Relaxed structures from a DFT study of CF2 adsorbed on bare monoclinic HfO2(-111)

They can include metastable forms and reference structures, such as a clean host or a free molecule. Learned potentials proposed many of the starting structures, and made any amorphous part.

A slab (CF2Hf36O72), relaxed in r2SCAN+rVV10 with the first 36 atoms held:
111
Lattice="11.8704 0 0 -4.9449 11.0328 0 0 0 26" pbc="T T F"
O 7.925 3.174 5
O 2.319 6.852 5
O -3.286 10.529 5
O 10.59 0.415 5.448
O 4.985 4.093 5.448
O -0.62 7.771 5.448
O 4.385 0.5 5.553
O -1.22 4.177 5.553
O 5.045 7.855 5.553
O 8.164 0.628 5.949
Hf 9.442 2.306 5.904
O 2.559 4.306 5.949
Hf 3.837 5.984 5.904
O -3.046 7.983 5.949
Hf -1.768 9.662 5.904
O 1.771 1.988 6.135
O 8.036 5.665 6.135
O 2.431 9.343 6.135
Hf 3.791 2.556 6.16
Hf -1.815 6.234 6.16
Hf 4.451 9.911 6.16
Hf 6.25 0.095 6.445
Hf 0.579 0.316 6.425
Hf 0.645 3.773 6.445
Hf 6.844 3.994 6.425
Hf 6.91 7.45 6.445
Hf 1.239 7.671 6.425
O 5.826 2.099 6.943
O 0.221 5.776 6.943
O 6.486 9.454 6.943
O -0.571 2.208 7.154
O 5.695 5.886 7.154
O 0.089 9.564 7.154
O 8.513 3.061 7.492
O 2.908 6.738 7.492
O -2.697 10.416 7.492
O 3.722 2.856 8.128
O -1.87 6.569 8.131
O 4.394 10.232 8.127
O 6.627 0.165 8.506
O 1.024 3.865 8.492
O 7.298 7.527 8.5
O 0.229 0.263 8.725
O 6.49 3.936 8.727
O 0.888 7.635 8.733
Hf 5.497 2.026 9.044
Hf -0.127 5.704 9.032
Hf 6.147 9.377 9.028
O -1.396 4.114 9.217
O 4.888 7.78 9.225
O 4.232 0.422 9.303
Hf -0.28 2.247 9.265
Hf 5.984 5.907 9.274
Hf 0.362 9.6 9.344
Hf 8.527 3.518 9.522
O 4.023 5.359 9.521
Hf 2.936 7.196 9.461
Hf -2.679 10.89 9.493
O 9.654 1.674 9.556
O -1.579 9.031 9.575
Hf 8.385 0.111 9.725
Hf 2.761 3.769 9.727
Hf -2.841 7.419 9.746
O 1.759 1.836 10.037
O 8.03 5.496 10.04
O 2.44 9.182 10.047
O 7.221 1.907 10.28
O 1.611 5.623 10.269
O -3.981 9.276 10.272
O 4.527 2.979 10.599
O -1.068 6.599 10.643
O 5.203 10.256 10.622
O -0.27 2.74 11.265
O 5.973 6.281 11.304
O 0.408 9.887 11.441
O 3.21 7.249 11.587
O -2.404 10.931 11.646
O 8.769 3.531 11.66
O 2.411 3.717 11.795
O -3.222 7.304 11.811
O 3.112 10.993 11.776
Hf 2.191 9.042 12.188
Hf 1.355 1.812 12.337
Hf 1.99 5.692 12.339
Hf -3.616 9.31 12.321
Hf 7.566 1.904 12.443
Hf 7.669 5.393 12.364
O 5.539 1.398 12.539
O 0.23 0.094 12.626
Hf 4.445 3.234 12.573
Hf -1.142 6.903 12.615
Hf 5.154 10.573 12.594
O 6.478 3.703 12.791
O 0.086 5.161 12.786
O 0.932 7.516 12.799
O 6.372 8.791 12.818
Hf -1.224 3.471 12.856
Hf 5.095 7.107 12.893
Hf -0.743 10.912 12.899
O 9.572 1.556 13.148
O -1.745 8.878 13.129
O 3.848 5.301 13.222
O 3.2 1.779 13.264
O -2.334 5.356 13.318
O 3.971 8.994 13.281
O 0.303 2.629 13.765
O 6.608 6.256 13.787
O 1.663 10.259 13.981
C 7.045 0.366 14.252
F -0.81 10.797 14.807
F 6.95 0.64 15.556

A slab (CF2Hf36O72), relaxed in r2SCAN+rVV10 with the first 36 atoms held:
111
Lattice="11.8704 0 0 -4.9449 11.0328 0 0 0 26" pbc="T T F"
O 7.925 3.174 5
O 2.319 6.852 5
O -3.286 10.529 5
O 10.59 0.415 5.448
O 4.985 4.093 5.448
O -0.62 7.771 5.448
O 4.385 0.5 5.553
O -1.22 4.177 5.553
O 5.045 7.855 5.553
O 8.164 0.628 5.949
Hf 9.442 2.306 5.904
O 2.559 4.306 5.949
Hf 3.837 5.984 5.904
O -3.046 7.983 5.949
Hf -1.768 9.662 5.904
O 1.771 1.988 6.135
O 8.036 5.665 6.135
O 2.431 9.343 6.135
Hf 3.791 2.556 6.16
Hf -1.815 6.234 6.16
Hf 4.451 9.911 6.16
Hf 6.25 0.095 6.445
Hf 0.579 0.316 6.425
Hf 0.645 3.773 6.445
Hf 6.844 3.994 6.425
Hf 6.91 7.45 6.445
Hf 1.239 7.671 6.425
O 5.826 2.099 6.943
O 0.221 5.776 6.943
O 6.486 9.454 6.943
O -0.571 2.208 7.154
O 5.695 5.886 7.154
O 0.089 9.564 7.154
O 8.513 3.061 7.492
O 2.908 6.738 7.492
O -2.697 10.416 7.492
O 3.737 2.89 8.13
O -1.874 6.554 8.132
O 4.396 10.245 8.131
O 6.637 0.18 8.497
O 1.028 3.855 8.503
O 7.295 7.538 8.496
O 0.229 0.267 8.737
O 6.49 3.939 8.731
O 0.884 7.615 8.73
Hf 5.485 2.023 9.033
Hf -0.118 5.701 9.035
Hf 6.144 9.382 9.035
O 4.219 0.426 9.203
O -1.384 4.105 9.247
O 4.875 7.787 9.203
Hf -0.291 2.241 9.307
Hf 5.98 5.918 9.273
Hf 0.376 9.591 9.274
Hf 8.534 3.535 9.5
Hf 2.933 7.215 9.501
Hf -2.668 10.88 9.482
O 9.634 1.673 9.568
O 4.039 5.348 9.569
O -1.572 9.025 9.562
Hf 8.371 0.074 9.743
Hf 2.772 3.762 9.739
Hf -2.842 7.432 9.742
O 1.79 1.829 10.037
O 8.023 5.515 10.04
O 2.421 9.188 10.036
O 7.221 1.92 10.277
O 1.618 5.596 10.278
O -3.991 9.277 10.278
O 4.521 2.89 10.642
O -1.084 6.585 10.638
O 5.181 10.255 10.645
O -0.246 2.612 11.33
O 5.992 6.39 11.282
O 0.386 10.043 11.287
O 8.803 3.577 11.634
O 3.206 7.239 11.622
O -2.407 10.932 11.612
O 2.422 3.664 11.823
O -3.187 7.361 11.822
O 3.063 11.014 11.82
Hf 1.458 1.713 12.261
Hf 7.602 1.988 12.328
Hf 7.648 5.465 12.345
Hf 1.996 5.666 12.336
Hf -3.614 9.352 12.335
Hf 2.069 9.124 12.351
Hf 4.464 3.216 12.616
O 6.475 3.782 12.64
Hf -1.144 6.904 12.61
Hf 5.117 10.583 12.62
O 0.229 0.115 12.69
O 0.878 7.447 12.666
O 5.699 1.46 12.828
O 0.071 5.118 12.781
O 6.349 8.821 12.811
Hf -1.276 3.531 12.881
Hf 5.062 7.151 12.874
Hf -0.52 10.812 12.882
O 9.478 1.567 13.154
O 3.864 5.267 13.214
O -1.741 8.957 13.211
O 3.284 1.659 13.294
O -2.354 5.387 13.296
O 3.926 9.036 13.322
O 0.541 2.612 13.85
O 6.579 6.283 13.773
O 0.994 9.95 13.777
C -0.388 2.93 14.831
F -0.663 1.802 15.56
F 0.211 3.789 15.721

A slab (CF2Hf36O72), relaxed in r2SCAN+rVV10 with the first 36 atoms held:
111
Lattice="11.8704 0 0 -4.9449 11.0328 0 0 0 26" pbc="T T F"
O 7.925 3.174 5
O 2.319 6.852 5
O -3.286 10.529 5
O 10.59 0.415 5.448
O 4.985 4.093 5.448
O -0.62 7.771 5.448
O 4.385 0.5 5.553
O -1.22 4.177 5.553
O 5.045 7.855 5.553
O 8.164 0.628 5.949
Hf 9.442 2.306 5.904
O 2.559 4.306 5.949
Hf 3.837 5.984 5.904
O -3.046 7.983 5.949
Hf -1.768 9.662 5.904
O 1.771 1.988 6.135
O 8.036 5.665 6.135
O 2.431 9.343 6.135
Hf 3.791 2.556 6.16
Hf -1.815 6.234 6.16
Hf 4.451 9.911 6.16
Hf 6.25 0.095 6.445
Hf 0.579 0.316 6.425
Hf 0.645 3.773 6.445
Hf 6.844 3.994 6.425
Hf 6.91 7.45 6.445
Hf 1.239 7.671 6.425
O 5.826 2.099 6.943
O 0.221 5.776 6.943
O 6.486 9.454 6.943
O -0.571 2.208 7.154
O 5.695 5.886 7.154
O 0.089 9.564 7.154
O 8.513 3.061 7.492
O 2.908 6.738 7.492
O -2.697 10.416 7.492
O 3.74 2.887 8.132
O -1.873 6.588 8.14
O 4.391 10.259 8.111
O 6.621 0.186 8.489
O 1.042 3.838 8.501
O 7.307 7.518 8.498
O 0.231 0.264 8.734
O 6.513 3.965 8.738
O 0.887 7.619 8.731
Hf 5.484 2.026 9.029
Hf -0.124 5.701 9.027
Hf 6.153 9.374 9.032
O 4.212 0.432 9.24
O -1.386 4.106 9.16
O 4.875 7.784 9.183
Hf -0.281 2.229 9.275
Hf 5.987 5.93 9.277
Hf 0.379 9.598 9.276
Hf 8.551 3.564 9.496
Hf 2.935 7.218 9.485
Hf -2.677 10.845 9.524
O 9.645 1.686 9.575
O 4.04 5.343 9.57
O -1.551 9.018 9.565
Hf 8.366 0.097 9.703
Hf 2.771 3.751 9.734
Hf -2.824 7.456 9.792
O 2.415 9.199 10.035
O 1.795 1.791 10.083
O 8.049 5.557 10.114
O -3.997 9.262 10.249
O 7.214 1.936 10.262
O 1.621 5.596 10.266
O 4.54 2.899 10.649
O -1.089 6.516 10.646
O 5.106 10.24 10.584
O -0.224 2.772 11.262
O 6.003 6.398 11.284
O 0.376 10.061 11.293
O 8.859 3.549 11.581
O 3.243 7.235 11.593
O 8.008 0.035 11.803
O 2.44 3.691 11.815
O -2.34 10.782 11.763
O -3.013 7.505 11.975
Hf 1.422 1.774 12.334
Hf 7.633 2.048 12.305
Hf 2.036 5.673 12.31
Hf 2.055 9.133 12.316
O 0.095 0.181 12.374
Hf 7.678 5.513 12.367
Hf -3.784 9.418 12.466
Hf 5.033 10.603 12.549
Hf 4.482 3.303 12.605
O 6.521 3.863 12.606
O 0.909 7.436 12.605
O 6.199 8.851 12.607
Hf -1.053 6.707 12.651
O 5.751 1.596 12.929
Hf -1.193 3.397 12.872
O 0.153 5.069 12.865
Hf 5.038 7.171 12.854
Hf -0.442 11.014 12.866
O 9.461 1.612 13.221
O 3.881 5.292 13.228
O 3.301 1.763 13.276
O -2.323 5.243 13.316
O 3.878 9.048 13.322
O 1.08 10.043 13.741
O 0.334 2.526 13.767
O 6.607 6.378 13.76
O -1.25 8.162 14.164
C -1.153 9.387 14.387
F -3.559 9.621 14.373
F -1.105 9.665 15.685

A slab (CF2Hf36O72), relaxed in r2SCAN+rVV10 with the first 36 atoms held:
111
Lattice="11.8704 0 0 -4.9449 11.0328 0 0 0 26" pbc="T T F"
O 7.925 3.174 5
O 2.319 6.852 5
O -3.286 10.529 5
O 10.59 0.415 5.448
O 4.985 4.093 5.448
O -0.62 7.771 5.448
O 4.385 0.5 5.553
O -1.22 4.177 5.553
O 5.045 7.855 5.553
O 8.164 0.628 5.949
Hf 9.442 2.306 5.904
O 2.559 4.306 5.949
Hf 3.837 5.984 5.904
O -3.046 7.983 5.949
Hf -1.768 9.662 5.904
O 1.771 1.988 6.135
O 8.036 5.665 6.135
O 2.431 9.343 6.135
Hf 3.791 2.556 6.16
Hf -1.815 6.234 6.16
Hf 4.451 9.911 6.16
Hf 6.25 0.095 6.445
Hf 0.579 0.316 6.425
Hf 0.645 3.773 6.445
Hf 6.844 3.994 6.425
Hf 6.91 7.45 6.445
Hf 1.239 7.671 6.425
O 5.826 2.099 6.943
O 0.221 5.776 6.943
O 6.486 9.454 6.943
O -0.571 2.208 7.154
O 5.695 5.886 7.154
O 0.089 9.564 7.154
O 8.513 3.061 7.492
O 2.908 6.738 7.492
O -2.697 10.416 7.492
O 3.73 2.912 8.135
O -1.871 6.563 8.12
O 4.404 10.262 8.13
O 6.641 0.181 8.495
O 1.03 3.834 8.505
O 7.293 7.548 8.489
O 0.238 0.282 8.732
O 6.486 3.943 8.726
O 0.882 7.622 8.736
Hf 5.473 2.032 9.027
Hf -0.093 5.699 9.042
Hf 6.14 9.377 9.031
O 4.213 0.43 9.164
O 4.865 7.793 9.194
Hf -0.289 2.247 9.308
O -1.375 4.094 9.253
Hf 5.98 5.934 9.27
Hf 0.386 9.598 9.277
Hf 8.525 3.543 9.479
Hf 2.916 7.193 9.523
Hf -2.66 10.88 9.463
O 9.644 1.681 9.588
O 4.058 5.352 9.586
O -1.557 9.031 9.587
Hf 8.372 0.08 9.738
Hf -2.842 7.433 9.719
Hf 2.766 3.801 9.775
O 8.019 5.522 10.018
O 2.439 9.187 10.038
O 1.788 1.834 10.063
O 7.221 1.923 10.27
O 1.626 5.588 10.255
O -3.985 9.295 10.267
O 4.51 2.878 10.644
O -1.144 6.528 10.603
O 5.203 10.266 10.641
O 6.037 6.483 11.263
O 0.447 10.167 11.259
O -0.214 2.631 11.404
O 8.814 3.587 11.588
O -2.372 10.941 11.589
O 3.228 7.238 11.657
O -3.169 7.389 11.807
O 3.105 11.031 11.822
O 2.411 3.674 11.888
Hf 1.578 1.689 12.208
Hf 7.616 1.987 12.322
Hf 7.642 5.506 12.327
O 0.799 7.512 12.328
Hf 2.096 9.115 12.317
Hf -3.595 9.37 12.322
Hf 2.033 5.71 12.52
Hf 4.518 3.233 12.609
O 6.522 3.794 12.577
Hf -1.134 6.935 12.555
Hf 5.149 10.597 12.607
O 0.27 0.174 12.708
O 0.045 5.107 12.749
Hf -1.343 3.605 12.758
O 6.384 8.866 12.829
O 5.767 1.47 12.924
Hf 5.07 7.161 12.874
Hf -0.469 10.813 12.884
O 4.089 5.211 13.055
O 9.497 1.627 13.185
O -1.721 8.979 13.19
O 3.335 1.636 13.281
O -2.372 5.395 13.28
O 3.964 9.063 13.295
O 6.618 6.316 13.768
O 1.011 9.893 13.764
O 0.897 2.396 14.233
F 2.072 6.3 14.368
C -0.162 2.904 14.603
F -0.33 2.903 15.925

A slab (CF2Hf36O72), relaxed in r2SCAN+rVV10 with the first 36 atoms held:
111
Lattice="11.8704 0 0 -4.9449 11.0328 0 0 0 26" pbc="T T F"
O 7.925 3.174 5
O 2.319 6.852 5
O -3.286 10.529 5
O 10.59 0.415 5.448
O 4.985 4.093 5.448
O -0.62 7.771 5.448
O 4.385 0.5 5.553
O -1.22 4.177 5.553
O 5.045 7.855 5.553
O 8.164 0.628 5.949
Hf 9.442 2.306 5.904
O 2.559 4.306 5.949
Hf 3.837 5.984 5.904
O -3.046 7.983 5.949
Hf -1.768 9.662 5.904
O 1.771 1.988 6.135
O 8.036 5.665 6.135
O 2.431 9.343 6.135
Hf 3.791 2.556 6.16
Hf -1.815 6.234 6.16
Hf 4.451 9.911 6.16
Hf 6.25 0.095 6.445
Hf 0.579 0.316 6.425
Hf 0.645 3.773 6.445
Hf 6.844 3.994 6.425
Hf 6.91 7.45 6.445
Hf 1.239 7.671 6.425
O 5.826 2.099 6.943
O 0.221 5.776 6.943
O 6.486 9.454 6.943
O -0.571 2.208 7.154
O 5.695 5.886 7.154
O 0.089 9.564 7.154
O 8.513 3.061 7.492
O 2.908 6.738 7.492
O -2.697 10.416 7.492
O 3.743 2.904 8.13
O -1.876 6.588 8.135
O 4.393 10.237 8.12
O 6.632 0.192 8.489
O 1.036 3.857 8.495
O 7.294 7.51 8.504
O 0.223 0.267 8.735
O 6.503 3.959 8.732
O 0.882 7.62 8.726
Hf 5.479 2.021 9.032
Hf -0.133 5.709 9.028
Hf 6.172 9.376 9.043
O 4.206 0.437 9.2
O -1.391 4.108 9.169
Hf -0.274 2.241 9.276
Hf 5.976 5.922 9.309
O 4.891 7.772 9.263
Hf 0.376 9.61 9.269
Hf 8.55 3.524 9.462
Hf 2.919 7.219 9.479
Hf -2.69 10.867 9.526
O 9.651 1.677 9.579
O 4.037 5.357 9.582
O -1.547 9.029 9.585
Hf 8.369 0.079 9.719
Hf 2.767 3.756 9.738
Hf -2.84 7.479 9.774
O 1.779 1.829 10.041
O 2.416 9.198 10.018
O 8.055 5.511 10.063
O 7.225 1.938 10.268
O 1.615 5.599 10.27
O -3.979 9.265 10.251
O 4.545 2.913 10.642
O -1.094 6.559 10.645
O 5.131 10.225 10.601
O -0.22 2.793 11.263
O 0.433 10.153 11.262
O 6.044 6.284 11.403
O 8.836 3.583 11.589
O 3.204 7.261 11.589
O -2.386 10.909 11.665
O 8.041 0.03 11.807
O 2.443 3.673 11.821
O -3.194 7.348 11.887
Hf 7.841 5.362 12.209
Hf 1.435 1.758 12.319
Hf 7.616 2.012 12.324
Hf 2.007 5.661 12.323
Hf 2.037 9.18 12.328
O 0.147 0.146 12.382
Hf -3.578 9.373 12.531
Hf 4.488 3.239 12.609
Hf -1.089 6.91 12.611
O 0.915 7.469 12.585
Hf 5.13 10.603 12.557
O 6.537 3.846 12.72
O 6.295 8.768 12.698
O 5.721 1.508 12.823
Hf 4.917 7.274 12.753
Hf -1.133 3.453 12.887
O 0.157 5.145 12.915
Hf -0.532 10.836 12.869
O -1.518 8.892 13.06
O 9.488 1.622 13.192
O 3.889 5.299 13.187
O 3.302 1.704 13.298
O -2.271 5.311 13.281
O 3.893 9.069 13.284
O 0.355 2.545 13.766
O 1.014 9.994 13.767
O 7.166 6.091 14.226
F -3.621 9.799 14.417
C 6.113 6.608 14.602
F 5.968 6.639 15.926
